Relaxed structures from a DFT study of an O vacancy near the interface of amorphous Al2O3 on amorphous In3GaZn2O8

They can include metastable forms and reference structures, such as a clean host or a free molecule. Learned potentials proposed many of the starting structures, and made any amorphous part.

A periodic cell (Al52Ga10In30O157Zn20), relaxed in r2SCAN:
269
Lattice="11 0 0 0 11 0 0 0 26.1985" pbc="T T T"
O 7.543 9.473 0.246
O 0.337 10.067 0.204
In 8.237 3.517 0.405
In 2.558 3.741 0.649
O 5.539 7.162 0.619
Zn 6.943 0.239 0.811
Zn 3.603 0.335 0.775
O 9.224 5.18 1.012
Ga 5.731 5.273 1.049
In 3.464 7.453 1.103
In 9.398 9.105 1.085
O 5.979 3.192 1.151
O 1.313 7.73 1.154
O 3.855 5.215 1.42
In 0.092 6.023 1.424
Zn 0.049 2.403 1.631
O 9.179 2.234 1.71
O 3.275 9.672 1.739
O 3.296 2.03 1.914
Zn 1.339 9.719 1.958
O 1.039 3.964 2.27
O 5.858 0.108 2.426
O 9.454 7.485 2.408
O 0.868 0.78 2.574
O 8.861 10.515 2.576
Zn 8.462 5.723 2.725
In 5.338 2.116 2.795
O 6.527 5.636 2.756
O 3.935 7.261 3.164
Zn 4.135 5.188 3.426
Ga 10.327 0.081 3.53
Ga 2.347 1.535 3.477
Zn 8.875 2.725 3.535
O 0.58 6.5 3.611
O 0.252 9.43 3.635
In 4.288 9.452 3.571
O 7.166 1.965 3.94
O 9.446 4.502 4.02
Ga 10.206 7.725 4.119
O 4.722 3.522 4.203
O 6.159 8.922 4.213
In 7.272 10.698 4.152
O 3.568 0.373 4.277
In 0.657 4.425 4.318
Zn 2.318 7.115 4.298
O 10.05 1.507 4.608
In 6.428 6.887 4.584
O 2.664 5.281 4.828
O 1.781 2.573 4.89
O 8.554 7.128 5.01
O 2.949 8.718 5.22
Zn 1.184 9.489 5.383
In 6.321 2.881 5.627
O 8.872 10.166 5.56
O 6.864 4.997 5.689
O 10.865 8.084 5.897
O 6.36 0.49 5.989
Zn 4.324 0.502 6.054
In 8.972 4.985 6.072
In 3.147 3.891 6.208
O 0.125 4.841 6.309
O 5.138 6.908 6.257
In 9.167 1.045 6.481
Zn 1.185 1.585 6.525
O 4.527 2.377 6.62
O 8.132 2.95 6.756
In 8.906 8.408 6.841
O 1.186 10.654 6.871
Zn 0.403 6.56 7.079
In 3.889 8.254 7.118
Zn 5.861 5.473 7.322
O 10.62 2.007 7.505
O 4.31 10.295 7.614
O 2.132 2.827 7.741
O 9.375 6.42 7.661
O 1.796 7.752 7.875
O 7.161 8.722 7.927
In 6.44 10.75 8.004
O 4.173 4.713 8.086
Ga 0.947 9.463 8.226
O 8.368 0.541 8.387
In 4.003 2.54 8.711
O 10.188 9.143 8.782
O 5.952 1.696 8.934
In 7.777 2.768 8.857
O 6.828 4.832 8.926
In 0.385 3.019 9.104
O 4.379 8.004 9.214
Zn 8.65 5.59 9.264
O 9.443 3.841 9.71
Zn 2.302 7.503 9.83
In 6.566 8.112 9.834
O 1.836 9.639 9.846
In 3.979 10.09 9.886
O 3.278 1.059 9.998
In 4.816 5.218 10.063
In 9.269 0.076 10.187
O 6.106 10.143 10.194
Ga 10.16 8.046 10.335
O 10.87 1.33 10.364
O 1.837 3.755 10.387
O 8.506 7.198 10.404
Zn 1.512 0.432 10.65
O 0.541 6.91 10.623
O 4.627 3.258 10.728
Zn 5.951 1.649 10.938
O 7.954 1.671 10.88
O 3.219 6.321 11.085
O 6.019 6.525 11.16
O 9.869 9.515 11.512
Ga 2.99 2.766 11.567
In 9.216 2.969 11.86
In 1.427 5.328 11.854
O 3.763 9.501 12.014
Zn 7.855 6.425 12.176
O 2.099 1.3 12.307
O 10.839 4.014 12.416
In 4.521 7.459 12.367
O 7.917 4.537 12.59
O 5.295 1.184 12.67
Zn 5.564 10.3 12.805
O 2.873 4.087 12.853
O 6.256 8.516 12.882
O 10.007 1.401 13.285
Ga 9.921 8.955 13.288
O 8.746 7.545 13.501
Ga 0.826 1.437 13.584
In 2.46 9.46 13.641
O 0.612 8.398 13.777
O 0.875 5.676 14.041
O 3.343 7.513 14.015
Al 10.95 4.217 14.144
Ga 5.883 1.954 14.214
O 5.631 3.817 14.233
Al 7.449 4.179 14.251
Zn 3.814 4.431 14.389
O 7.684 2.395 14.452
O 1.329 10.962 14.567
O 0.927 2.876 14.725
In 7.233 8.575 14.736
O 6.388 10.582 14.666
O 9.408 9.937 14.824
O 9.44 4.462 15.025
Al 0.707 7.097 14.978
In 9.131 1.088 15.204
O 7.234 5.644 15.346
O 3.05 9.385 15.729
O 4.003 5.749 15.897
Al 8.935 5.923 15.912
O 10.129 7.271 15.907
Al 3.598 7.628 15.853
O 5.24 1.583 15.974
O 5.541 7.658 15.955
Al 6.148 0.085 16.316
O 2.984 3.518 16.291
O 1.878 6.892 16.251
Al 9.757 8.996 16.315
Al 1.815 10.536 16.262
Al 5.729 5.85 16.38
Al 1.215 2.639 16.482
O 10.383 2.055 16.684
Al 2.345 5.192 16.696
O 7.85 0.358 16.818
O 2.042 1.148 16.893
O 0.282 9.733 16.936
Al 4.518 2.881 16.974
O 0.629 4.31 17.036
O 5.701 4.205 17.251
Al 9.773 3.581 17.376
Al 6.468 8.286 17.441
O 5.455 9.86 17.378
O 8.873 5.157 17.513
O 8.022 2.878 17.8
O 6.647 6.452 17.918
O 3.829 7.756 17.882
Al 7.258 4.451 18.095
O 2.567 10.274 18.235
Al 4.054 9.413 18.346
Al 7.905 1.234 18.352
O 4.177 2.058 18.475
O 2.526 5.307 18.453
Al 2.522 1.152 18.725
Al 0.817 9.641 18.678
O 1.41 2.588 18.835
Al 2.674 6.97 18.954
Al 1.083 4.383 19.087
O 6.441 0.628 19.154
O 10.17 3.508 19.178
O 1.299 8.019 19.167
O 6.823 8.59 19.188
O 10.122 9.115 19.264
O 9.304 0.913 19.386
O 0.015 5.772 19.44
O 0.753 0.223 19.575
Al 10.863 1.874 19.553
Al 7.194 6.851 19.658
O 7.476 4.767 19.847
Al 9.407 5.059 19.947
Al 10.638 7.459 19.904
Al 5.05 1.577 19.976
O 8.898 6.835 20.026
O 4.514 9.387 20.133
Al 6.357 10.028 20.269
Al 9.461 10.377 20.268
O 3.322 0.908 20.418
O 3.39 6.81 20.557
O 5.901 6.428 20.827
O 1.8 4.342 20.912
O 5.894 2.868 20.965
O 7.945 10.232 21.06
O 0.405 1.924 21.294
Al 6.112 4.675 21.299
Al 4.794 7.795 21.288
O 5.547 0.396 21.382
Al 0.927 0.21 21.478
O 2.05 9.842 21.549
Al 3.768 10.505 21.486
O 9.809 4.658 21.627
O 0.12 7.449 21.622
Al 2.91 5.523 21.651
O 10.384 10.419 21.749
O 6.144 8.804 21.951
Al 1.342 3.119 22.097
O 4.336 4.603 22.2
Al 6.482 1.708 22.302
Al 1.669 8.175 22.391
Al 0.079 5.776 22.525
O 3.599 8.296 22.584
Al 7.522 9.593 22.649
O 8.144 2.308 22.689
O 7.151 4.88 22.815
O 1.855 6.327 22.817
O 2.737 2.436 23.008
Al 8.789 4.113 22.975
O 0.606 4.067 23.342
O 3.957 10.931 23.297
O 0.997 0.434 23.44
Al 10.408 10.002 23.442
Al 4.118 3.426 23.512
O 8.935 8.907 23.475
O 6.999 0.096 23.563
O 5.56 2.408 23.685
O 9.777 5.897 23.767
Al 2.631 0.881 23.886
O 0.708 8.817 23.863
O 4.957 6.434 24.081
Al 6.508 5.764 24.233
Al 4.102 7.908 24.213
Al 8.519 1.515 24.26
Al 9.199 7.386 24.424
Al 5.385 10.803 24.352
O 9.805 0.328 24.572
O 9.312 3.366 24.602
O 7.506 7.114 24.847
O 5.348 9.098 24.816
Al 0.041 3.852 24.974
O 3.98 3.396 25.297
O 2.778 8.048 25.348
Al 0.51 0.607 25.362
O 2.33 0.629 25.563
Al 5.66 2.591 25.591
O 6.558 4.602 25.57
Al 0.983 8.408 25.625
O 7.435 1.786 25.653
O 5.164 0.767 25.829
O 10.224 7.773 25.799
Al 6.509 8.215 25.833
O 0.429 2.33 25.864
O 0.996 4.955 25.973

A periodic cell (Al52Ga10In30O157Zn20, charge +1, net moment 1 μB), relaxed in r2SCAN:
269
Lattice="11 0 0 0 11 0 0 0 26.1985" pbc="T T T"
O 0.336 10.066 0.213
O 7.548 9.482 0.254
In 8.234 3.531 0.414
O 5.525 7.157 0.593
In 2.554 3.743 0.654
Zn 3.618 0.336 0.786
Zn 6.964 0.253 0.826
O 9.223 5.195 1.006
Ga 5.726 5.276 1.051
In 3.461 7.454 1.115
In 9.402 9.11 1.092
O 5.986 3.206 1.159
O 1.315 7.733 1.167
O 3.851 5.217 1.423
In 0.093 6.027 1.434
Zn 0.044 2.421 1.639
O 9.177 2.242 1.712
O 3.277 9.671 1.743
O 3.299 2.039 1.916
Zn 1.342 9.723 1.963
O 1.035 3.979 2.276
O 5.854 0.119 2.427
O 9.449 7.493 2.415
O 0.864 0.788 2.564
O 8.854 10.531 2.569
Zn 8.457 5.736 2.719
In 5.336 2.127 2.797
O 6.525 5.647 2.752
O 3.943 7.258 3.173
Zn 4.122 5.188 3.423
Ga 10.324 0.094 3.518
Ga 2.342 1.538 3.469
Zn 8.871 2.736 3.536
O 0.572 6.509 3.625
O 0.243 9.44 3.632
In 4.286 9.455 3.575
O 7.165 1.973 3.941
O 9.441 4.513 4.014
Ga 10.197 7.736 4.124
In 7.265 10.702 4.143
O 4.71 3.528 4.212
O 6.157 8.925 4.207
O 3.552 0.371 4.273
In 0.647 4.432 4.326
Zn 2.315 7.12 4.296
O 10.053 1.516 4.606
In 6.411 6.89 4.576
O 2.653 5.288 4.83
O 1.775 2.575 4.881
O 8.54 7.131 5.014
O 2.954 8.715 5.222
Zn 1.186 9.488 5.366
In 6.322 2.879 5.63
O 8.858 10.166 5.553
O 6.849 4.997 5.683
O 10.852 8.099 5.904
Zn 4.311 0.502 6.043
O 6.347 0.489 5.979
In 8.956 5.006 6.059
In 3.158 3.878 6.177
O 0.102 4.829 6.322
O 5.159 6.936 6.281
In 9.156 1.046 6.462
Zn 1.187 1.573 6.504
O 4.527 2.37 6.617
O 8.147 2.957 6.747
In 8.879 8.416 6.832
O 1.235 10.645 6.855
Zn 0.391 6.562 7.061
In 3.883 8.264 7.125
Zn 5.858 5.475 7.316
O 10.637 1.892 7.548
O 4.294 10.309 7.616
O 2.124 2.837 7.713
O 9.367 6.441 7.657
O 1.783 7.756 7.87
O 7.163 8.743 7.968
In 6.421 10.76 7.995
O 4.176 4.709 8.079
Ga 0.939 9.472 8.207
O 8.345 0.548 8.364
In 3.991 2.548 8.697
In 7.773 2.761 8.843
O 10.179 9.175 8.798
O 5.937 1.702 8.922
O 6.835 4.814 8.915
In 0.386 3.023 9.065
Zn 8.645 5.591 9.241
O 4.356 8.044 9.248
O 9.453 3.843 9.676
Zn 2.301 7.492 9.798
O 1.808 9.667 9.836
In 6.565 8.155 9.878
In 3.943 10.132 9.861
O 3.227 1.102 10.013
In 4.852 5.177 10.049
In 9.277 0.056 10.132
O 6.066 10.19 10.205
Ga 10.167 8.044 10.327
O 10.818 1.379 10.424
O 1.839 3.721 10.367
O 8.514 7.195 10.404
O 0.554 6.921 10.637
Zn 1.454 0.437 10.652
O 4.64 3.235 10.733
Zn 5.969 1.644 10.932
O 7.958 1.647 10.862
O 3.219 6.279 11.033
O 6.028 6.502 11.138
Ga 2.989 2.708 11.534
O 9.859 9.509 11.516
In 9.283 2.916 11.792
In 1.446 5.294 11.812
O 3.722 9.541 11.995
Zn 7.873 6.346 12.115
In 4.478 7.491 12.238
O 2.085 1.255 12.322
O 10.852 4.018 12.396
O 7.941 4.476 12.544
O 5.309 1.21 12.694
O 6.223 8.55 12.727
O 2.864 4.035 12.83
Zn 5.529 10.332 12.769
O 10.005 1.394 13.324
Ga 9.883 8.935 13.274
O 8.7 7.518 13.494
Ga 0.825 1.43 13.601
In 2.422 9.494 13.604
O 0.575 8.412 13.815
O 3.325 7.517 13.913
Al 10.964 4.21 14.117
O 0.904 5.661 14.053
Ga 5.867 2.016 14.221
Al 7.513 4.173 14.222
O 5.655 3.875 14.251
Zn 3.797 4.402 14.357
O 7.669 2.39 14.495
In 7.135 8.5 14.595
O 1.329 10.965 14.602
O 0.936 2.881 14.723
O 6.34 10.44 14.697
O 9.349 9.891 14.836
O 9.435 4.464 14.96
Al 0.727 7.084 14.972
In 9.116 1.079 15.223
O 7.27 5.683 15.291
Al 3.602 7.617 15.687
O 3.076 9.366 15.694
O 5.228 1.537 15.948
O 4.024 5.776 15.859
Al 8.963 5.893 15.891
O 10.139 7.26 15.916
O 5.573 7.655 15.912
O 1.928 6.925 16.238
Al 6.125 0.025 16.321
O 3.01 3.538 16.27
Al 5.763 5.767 16.296
Al 9.903 9.008 16.271
Al 1.883 10.553 16.276
Al 1.216 2.656 16.475
O 10.387 2.062 16.686
Al 2.366 5.205 16.692
O 7.83 0.312 16.82
O 2.074 1.183 16.895
O 0.348 9.749 16.939
Al 4.519 2.842 16.954
O 0.657 4.325 17.044
O 5.729 4.147 17.179
Al 9.753 3.548 17.421
O 5.376 9.864 17.415
O 8.845 5.12 17.475
Al 5.915 8.099 17.652
O 8.017 2.838 17.832
O 6.56 6.388 17.913
O 4.04 7.798 18.029
Al 7.241 4.412 18.101
O 2.544 10.304 18.21
Al 7.897 1.186 18.363
O 2.571 5.338 18.445
O 4.195 2.063 18.479
Al 4.018 9.518 18.469
Al 2.525 1.193 18.743
Al 0.839 9.654 18.698
O 1.412 2.61 18.855
Al 2.762 6.978 18.995
Al 1.118 4.405 19.09
O 1.376 8.028 19.143
O 6.434 0.591 19.166
O 10.162 3.507 19.195
O 6.721 8.525 19.206
O 10.168 9.11 19.268
O 9.313 0.891 19.384
O 0.027 5.776 19.415
O 0.768 0.239 19.589
Al 10.862 1.879 19.576
Al 7.203 6.811 19.665
O 7.488 4.779 19.837
Al 10.671 7.454 19.896
Al 5.069 1.571 19.991
Al 9.422 5.064 19.958
O 8.915 6.842 19.996
O 4.495 9.413 20.202
Al 6.349 10.001 20.305
Al 9.477 10.361 20.277
O 3.344 0.903 20.412
O 3.42 6.804 20.607
O 1.81 4.358 20.919
O 5.917 6.414 20.856
O 5.915 2.868 20.965
O 7.957 10.179 21.047
O 0.403 1.935 21.309
Al 6.11 4.666 21.331
O 5.564 0.403 21.405
Al 4.818 7.775 21.365
Al 0.921 0.223 21.509
Al 3.767 10.518 21.534
O 9.823 4.674 21.633
O 0.149 7.449 21.608
O 2.046 9.859 21.558
Al 2.918 5.522 21.694
O 10.38 10.427 21.766
O 6.154 8.808 21.98
Al 1.344 3.131 22.107
O 4.341 4.585 22.214
Al 6.503 1.71 22.318
Al 1.679 8.19 22.411
Al 0.091 5.788 22.543
O 3.595 8.334 22.608
O 8.162 2.316 22.696
Al 7.539 9.596 22.666
O 7.163 4.88 22.825
O 1.863 6.34 22.844
O 2.734 2.434 23.011
Al 8.805 4.128 22.986
O 3.962 10.952 23.323
O 0.614 4.081 23.35
O 0.998 0.438 23.453
Al 4.121 3.409 23.524
O 8.948 8.911 23.492
Al 10.414 10.012 23.464
O 7.015 0.102 23.567
O 5.569 2.405 23.692
O 9.777 5.906 23.768
Al 2.628 0.89 23.912
O 0.711 8.82 23.872
O 4.979 6.475 24.006
Al 6.51 5.778 24.233
Al 4.108 7.932 24.233
Al 8.539 1.537 24.275
Al 9.202 7.389 24.441
Al 5.401 10.822 24.367
O 9.812 0.339 24.59
O 9.322 3.376 24.61
O 5.354 9.117 24.831
O 7.509 7.121 24.859
Al 0.049 3.862 24.986
O 3.979 3.393 25.303
Al 0.511 0.613 25.389
O 2.779 8.048 25.36
O 2.329 0.629 25.585
Al 5.667 2.603 25.6
O 6.541 4.608 25.563
Al 0.986 8.407 25.637
O 7.442 1.8 25.658
O 5.173 0.782 25.843
O 10.231 7.771 25.811
Al 6.514 8.226 25.843
O 0.441 2.342 25.873
O 1.001 4.967 25.979

A periodic cell (Al52Ga10In30O157Zn20), relaxed in r2SCAN:
269
Lattice="11 0 0 0 11 0 0 0 26.1985" pbc="T T T"
O 7.545 9.481 0.239
O 0.336 10.073 0.199
In 8.238 3.526 0.398
In 2.56 3.748 0.643
O 5.542 7.17 0.614
Zn 6.942 0.245 0.803
Zn 3.601 0.341 0.766
O 9.224 5.188 1.011
Ga 5.734 5.282 1.044
O 5.982 3.198 1.145
In 3.465 7.46 1.097
O 1.313 7.737 1.147
In 9.399 9.11 1.076
O 3.857 5.222 1.416
In 0.092 6.029 1.414
Zn 0.05 2.41 1.623
O 9.18 2.241 1.706
O 3.275 9.679 1.734
O 3.297 2.034 1.911
Zn 1.338 9.722 1.954
O 1.04 3.972 2.262
O 5.861 0.113 2.424
O 9.455 7.492 2.403
O 0.867 0.788 2.571
O 8.863 10.517 2.575
Zn 8.463 5.729 2.723
In 5.341 2.122 2.788
O 6.528 5.642 2.753
O 3.933 7.267 3.159
Zn 4.135 5.189 3.422
Ga 10.329 0.087 3.525
Ga 2.349 1.539 3.475
Zn 8.875 2.726 3.532
O 0.579 6.505 3.606
O 0.254 9.437 3.635
In 4.286 9.455 3.567
O 7.166 1.968 3.942
O 9.444 4.503 4.017
Ga 10.206 7.731 4.114
O 4.72 3.523 4.2
O 6.156 8.927 4.215
In 7.272 10.702 4.151
O 3.564 0.373 4.277
In 0.655 4.43 4.311
Zn 2.317 7.118 4.293
O 10.044 1.506 4.612
In 6.427 6.89 4.58
O 2.663 5.283 4.823
O 1.776 2.574 4.889
O 8.553 7.13 5.006
O 2.946 8.719 5.22
Zn 1.182 9.494 5.385
In 6.316 2.882 5.628
O 8.864 10.168 5.569
O 6.863 4.997 5.686
O 10.862 8.087 5.896
O 6.362 0.495 5.996
Zn 4.326 0.498 6.053
In 8.97 4.985 6.07
In 3.137 3.891 6.207
O 0.123 4.844 6.303
O 5.138 6.906 6.253
In 9.156 1.047 6.486
Zn 1.176 1.591 6.527
O 4.519 2.375 6.617
O 8.123 2.953 6.766
In 8.904 8.408 6.839
O 1.181 10.657 6.876
Zn 0.4 6.562 7.075
In 3.884 8.247 7.114
Zn 5.86 5.472 7.318
O 10.609 2.016 7.504
O 4.314 10.288 7.613
O 2.122 2.833 7.747
O 9.37 6.418 7.662
O 1.788 7.751 7.88
O 7.16 8.725 7.927
In 6.44 10.751 8.011
O 4.168 4.712 8.077
Ga 0.937 9.463 8.228
O 8.363 0.55 8.404
In 3.997 2.533 8.705
O 10.179 9.139 8.783
O 5.949 1.698 8.942
In 7.774 2.776 8.869
O 6.819 4.839 8.93
In 0.368 3.021 9.108
O 4.381 7.987 9.206
Zn 8.646 5.593 9.267
O 9.433 3.848 9.737
Zn 2.279 7.503 9.837
In 6.557 8.097 9.824
O 1.827 9.633 9.848
In 3.972 10.079 9.878
O 3.272 1.046 9.98
In 4.789 5.231 10.052
In 9.256 0.089 10.208
O 6.1 10.126 10.209
Ga 10.142 8.054 10.34
O 10.867 1.329 10.369
O 1.793 3.773 10.406
O 8.492 7.197 10.414
Zn 1.513 0.434 10.648
O 0.519 6.917 10.642
O 4.6 3.267 10.721
Zn 5.934 1.669 10.94
O 7.946 1.69 10.904
O 3.198 6.324 11.084
O 6.008 6.517 11.168
O 9.856 9.52 11.523
Ga 2.965 2.792 11.568
In 9.206 2.979 11.904
In 1.393 5.343 11.881
O 3.759 9.479 12.001
Zn 7.842 6.444 12.195
O 2.099 1.313 12.302
In 4.513 7.442 12.373
O 10.804 4.041 12.492
O 5.292 1.154 12.652
O 7.915 4.559 12.653
Zn 5.578 10.278 12.743
O 2.852 4.109 12.851
O 6.251 8.505 12.908
O 10.022 1.413 13.308
Ga 9.925 8.956 13.298
O 8.746 7.55 13.517
Ga 0.846 1.438 13.6
In 2.466 9.446 13.637
O 0.61 8.392 13.793
O 3.337 7.504 14.016
O 0.887 5.678 14.079
Ga 5.894 1.839 14.232
O 5.551 3.72 14.226
Al 7.29 4.143 14.234
Al 10.988 4.207 14.222
Zn 3.752 4.362 14.429
O 7.68 2.399 14.45
O 1.347 10.951 14.56
In 7.241 8.606 14.75
O 6.392 10.643 14.66
O 0.98 2.86 14.754
O 9.412 9.947 14.828
Al 0.705 7.102 15.008
In 9.152 1.109 15.225
O 9.58 4.401 15.276
O 7.242 5.574 15.363
O 3.072 9.381 15.723
O 4.006 5.745 15.894
O 10.119 7.279 15.927
Al 3.606 7.623 15.85
O 5.549 7.646 15.945
O 5.258 1.57 16.014
Al 8.932 5.917 15.959
Al 6.17 0.081 16.343
O 3.01 3.518 16.302
O 1.888 6.905 16.271
Al 9.768 9.011 16.319
Al 1.84 10.53 16.255
Al 5.724 5.845 16.397
Al 1.25 2.629 16.529
O 10.422 2.041 16.71
Al 2.363 5.199 16.708
O 7.878 0.348 16.825
O 2.093 1.135 16.883
O 0.301 9.735 16.924
Al 4.535 2.874 16.991
O 0.678 4.326 17.04
Al 9.794 3.637 17.261
O 5.702 4.206 17.267
Al 6.457 8.277 17.443
O 5.462 9.85 17.376
O 8.871 5.204 17.587
O 8.036 2.891 17.743
O 6.638 6.46 17.918
O 3.848 7.752 17.884
Al 7.266 4.443 18.102
O 2.579 10.265 18.235
Al 7.92 1.259 18.341
Al 4.063 9.408 18.35
O 4.181 2.062 18.491
O 2.55 5.311 18.462
Al 2.534 1.143 18.725
Al 0.828 9.645 18.668
O 1.427 2.59 18.787
Al 2.681 6.975 18.954
O 6.452 0.644 19.139
O 10.189 3.525 19.119
Al 1.085 4.39 19.064
O 1.307 8.028 19.165
O 6.831 8.594 19.184
O 10.125 9.126 19.244
O 9.308 0.928 19.38
O 0.033 5.789 19.429
O 0.763 0.235 19.544
Al 10.865 1.891 19.503
Al 7.199 6.855 19.657
O 7.469 4.761 19.849
Al 9.418 5.063 19.892
Al 10.64 7.468 19.894
Al 5.056 1.58 19.981
O 8.903 6.841 20.013
O 4.523 9.39 20.132
Al 6.364 10.034 20.261
Al 9.463 10.389 20.253
O 3.321 0.907 20.423
O 3.396 6.82 20.558
O 5.907 6.434 20.826
O 1.806 4.343 20.895
O 5.896 2.868 20.969
O 7.951 10.24 21.052
O 0.413 1.936 21.253
Al 6.119 4.677 21.294
Al 4.802 7.798 21.291
Al 0.935 0.225 21.447
O 5.555 0.397 21.373
O 2.048 9.846 21.534
Al 3.77 10.5 21.485
O 9.81 4.666 21.591
Al 2.912 5.524 21.638
O 0.116 7.465 21.612
O 10.393 10.431 21.728
O 6.152 8.808 21.95
Al 1.34 3.123 22.079
O 4.339 4.61 22.194
Al 6.491 1.709 22.302
Al 1.669 8.182 22.378
Al 0.074 5.782 22.495
O 3.602 8.312 22.579
Al 7.528 9.603 22.642
O 8.151 2.317 22.683
O 7.155 4.886 22.811
O 1.851 6.332 22.797
O 2.735 2.447 23.001
Al 8.801 4.132 22.954
O 0.596 4.069 23.323
O 3.959 10.941 23.291
O 0.996 0.447 23.421
Al 10.419 10.019 23.423
Al 4.119 3.431 23.504
O 8.945 8.922 23.464
O 6.997 0.104 23.553
O 5.561 2.411 23.681
O 9.77 5.904 23.738
Al 2.628 0.889 23.872
O 0.714 8.829 23.854
O 4.963 6.448 24.072
Al 6.513 5.773 24.225
Al 4.104 7.919 24.207
Al 8.534 1.539 24.256
Al 5.387 10.813 24.346
Al 9.204 7.395 24.406
O 9.81 0.34 24.561
O 9.315 3.378 24.593
O 7.511 7.126 24.837
O 5.348 9.108 24.815
Al 0.048 3.855 24.961
O 3.982 3.402 25.291
O 2.779 8.051 25.342
Al 0.511 0.613 25.354
O 2.33 0.629 25.55
O 7.439 1.795 25.645
Al 5.661 2.597 25.584
O 6.56 4.615 25.566
Al 0.984 8.414 25.615
O 5.166 0.774 25.827
O 10.227 7.773 25.787
Al 6.512 8.222 25.825
O 0.433 2.336 25.856
O 0.997 4.959 25.962
